Relaxed surfaces of MgTi2B6 (P6/mmm)

Miller indices refer to the conventional cell with roughly a = 3.0 Å, c = 9.9 Å. A slab's termination, or an adsorbate's site, needn't be the most stable one. Unless it was free, the lattice is the bulk crystal's, which may come from another functional.

A (0001) slab (12 B, 2 Mg and 4 Ti atoms), relaxed in RPBE:
18
Lattice="3.0569 0 0 0 5.2947 0 0 0 24.8367" pbc="T T F"
Mg 0 0 7.547
B 1.528 0.903 9.215
B 0 1.776 9.224
B 0 3.519 9.224
B 1.528 4.392 9.215
Ti 0 0 10.785
Ti 1.528 2.647 10.786
B 1.528 0.883 12.419
B 0 1.764 12.417
B 0 3.53 12.417
B 1.528 4.412 12.419
Ti 0 0 14.051
Ti 1.528 2.647 14.052
B 1.528 0.871 15.613
B 0 1.744 15.621
B 0 3.55 15.621
B 1.528 4.423 15.613
Mg 1.528 2.647 17.29

A (0001) slab with Cl added as an adsorbate (24 B, 1 Cl, 4 Mg and 8 Ti atoms), relaxed in RPBE with the first 22 atoms held:
37
Lattice="3.0569 5.2947 0 -3.0569 5.2947 0 0 0 24.8367" pbc="T T F"
Mg 0 0 6.297
Mg 0 5.295 6.297
B 0 1.776 7.974
B 0 3.519 7.974
B -1.528 4.392 7.965
B 1.528 4.392 7.965
B -1.528 6.198 7.965
B 1.528 6.198 7.965
B 0 7.071 7.974
B 0 8.813 7.974
Ti 0 0 9.535
Ti -1.528 2.647 9.536
Ti 1.528 2.647 9.536
Ti 0 5.295 9.535
B 0 1.764 11.167
B 0 3.53 11.167
B -1.528 4.412 11.169
B 1.528 4.412 11.169
B -1.528 6.178 11.169
B 1.528 6.178 11.169
B 0 7.059 11.167
B 0 8.825 11.167
Ti 0 -0.001 12.794
Ti 0 5.296 12.794
Ti -1.526 7.942 12.768
Ti 1.526 7.942 12.768
B 0 1.752 14.357
B 0 3.543 14.357
B -1.526 4.421 14.377
B 1.526 4.421 14.377
B -1.531 6.169 14.377
B 1.531 6.169 14.377
B 0 7.042 14.418
B 0 8.842 14.418
Mg -1.468 2.648 16.035
Mg 1.468 2.648 16.035
Cl 0 2.647 17.97

A (0001) slab with Cl added as an adsorbate (24 B, 1 Cl, 4 Mg and 8 Ti atoms), relaxed in RPBE with the first 22 atoms held:
37
Lattice="3.0569 5.2947 0 -3.0569 5.2947 0 0 0 24.8367" pbc="T T F"
Mg 0 0 6.297
Mg 0 5.295 6.297
B 0 1.776 7.974
B 0 3.519 7.974
B -1.528 4.392 7.965
B 1.528 4.392 7.965
B -1.528 6.198 7.965
B 1.528 6.198 7.965
B 0 7.071 7.974
B 0 8.813 7.974
Ti 0 0 9.535
Ti -1.528 2.647 9.536
Ti 1.528 2.647 9.536
Ti 0 5.295 9.535
B 0 1.764 11.167
B 0 3.53 11.167
B -1.528 4.412 11.169
B 1.528 4.412 11.169
B -1.528 6.178 11.169
B 1.528 6.178 11.169
B 0 7.059 11.167
B 0 8.825 11.167
Ti 0 0 12.797
Ti -1.528 2.647 12.767
Ti 1.528 2.647 12.771
Ti 0 5.295 12.797
B -0.002 1.751 14.389
B -0.002 3.544 14.389
B -1.528 4.421 14.382
B 1.528 4.419 14.363
B -1.528 6.17 14.363
B 1.528 6.168 14.382
B 0.002 7.046 14.389
B 0.002 8.839 14.389
Mg -1.528 2.648 16.033
Mg 1.528 2.647 16.035
Cl -1.528 7.93 18.287

A (0001) slab with OH added as an adsorbate (24 B, 1 H, 4 Mg, 1 O and 8 Ti atoms), relaxed in RPBE with the first 22 atoms held:
38
Lattice="3.0569 5.2947 0 -3.0569 5.2947 0 0 0 24.8367" pbc="T T F"
Mg 0 0 6.297
Mg 0 5.295 6.297
B 0 1.776 7.974
B 0 3.519 7.974
B -1.528 4.392 7.965
B 1.528 4.392 7.965
B -1.528 6.198 7.965
B 1.528 6.198 7.965
B 0 7.071 7.974
B 0 8.813 7.974
Ti 0 0 9.535
Ti -1.528 2.647 9.536
Ti 1.528 2.647 9.536
Ti 0 5.295 9.535
B 0 1.764 11.167
B 0 3.53 11.167
B -1.528 4.412 11.169
B 1.528 4.412 11.169
B -1.528 6.178 11.169
B 1.528 6.178 11.169
B 0 7.059 11.167
B 0 8.825 11.167
Ti 0 5.296 12.797
Ti -1.524 7.942 12.771
Ti 1.524 7.942 12.771
Ti 0 10.588 12.797
B 0 1.753 14.342
B 0 3.543 14.347
B -1.526 4.421 14.378
B 1.526 4.421 14.378
B -1.531 6.17 14.376
B 1.531 6.17 14.376
B 0 7.044 14.424
B 0 8.841 14.424
Mg -1.435 2.648 16.055
Mg 1.436 2.648 16.055
O 0 2.687 17.462
H 0.002 2.247 18.322
